Relaxed crystal structures

CrMo2F9 (Cmcm), relaxed in r2SCAN+U:
{"group": "Cmcm", "cell": {"a": 7.783, "b": 12.92, "c": 7.625}, "sites": [["Cr", "4b", 0, 0.5, 0], ["Mo", "8d", 0.25, 0.25, 0], ["F", "8f", 0, 0.2165, 0.9321], ["F", "16h", 0.1738, 0.4002, 0.0492], ["F", "4c", 0, 0.5378, 0.25], ["F", "8g", 0.1896, 0.206, 0.25]]}

MnMoF5 (C2/c), relaxed in r2SCAN+U:
{"group": "C2/c", "cell": {"a": 8.861, "b": 6.575, "c": 7.69, "beta": 114.84}, "sites": [["Mn", "4e", 0, 0.5262, 0.25], ["Mo", "4a", 0, 0, 0], ["F", "4e", 0, 0.8781, 0.25], ["F", "8f", 0.0227, 0.6939, 0.9605], ["F", "8f", 0.2499, 0.0473, 0.1389]]}

FeMoF6 (P4122), relaxed in r2SCAN+U:
{"group": "P4_122", "cell": {"a": 7.567, "c": 10.697}, "sites": [["Fe", "4a", 0, 0.2422, 0], ["Mo", "4b", 0.5, 0.2406, 0], ["F", "4c", 0.9344, 0.9344, 0.375], ["F", "4c", 0.5637, 0.5637, 0.375], ["F", "8d", 0.7581, 0.2419, 0.9406], ["F", "8d", 0.9448, 0.4274, 0.1197]]}

FeMoF6 (P2/c), relaxed in r2SCAN+U:
{"group": "P2/c", "cell": {"a": 7.558, "b": 7.565, "c": 12.949, "beta": 124.33}, "sites": [["Fe", "2a", 0, 0, 0], ["Fe", "2e", 0, 0.7583, 0.25], ["Mo", "2c", 0, 0.5, 0], ["Mo", "2f", 0.5, 0.759, 0.25], ["F", "4g", 0.0528, 0.0655, 0.8739], ["F", "4g", 0.6817, 0.437, 0.8767], ["F", "4g", 0.6998, 0.2419, 0.6898], ["F", "4g", 0.0531, 0.2419, 0.0595], ["F", "4g", 0.0552, 0.4266, 0.8683], ["F", "4g", 0.698, 0.0554, 0.8818]]}

FeMoF6 (P2/c), relaxed in HSE06:
{"group": "P2/c", "cell": {"a": 7.535, "b": 7.539, "c": 12.915, "beta": 124.36}, "sites": [["Fe", "2a", 0, 0, 0], ["Fe", "2e", 0, 0.7579, 0.25], ["Mo", "2c", 0, 0.5, 0], ["Mo", "2f", 0.5, 0.7585, 0.25], ["F", "4g", 0.0542, 0.0649, 0.8742], ["F", "4g", 0.6833, 0.4361, 0.8765], ["F", "4g", 0.6992, 0.2428, 0.6908], ["F", "4g", 0.0534, 0.2434, 0.0587], ["F", "4g", 0.0548, 0.4268, 0.8692], ["F", "4g", 0.6974, 0.0574, 0.8805]]}

FeMoF6 (P2/c), relaxed in r2SCAN+U:
{"group": "P2/c", "cell": {"a": 5.535, "b": 5.128, "c": 7.52, "beta": 95.93}, "sites": [["Fe", "2a", 0, 0, 0], ["Mo", "2b", 0.5, 0.5, 0], ["F", "2e", 0, 0.1132, 0.25], ["F", "2f", 0.5, 0.3449, 0.25], ["F", "4g", 0.6954, 0.1797, 0.9339], ["F", "4g", 0.8235, 0.692, 0.0608]]}
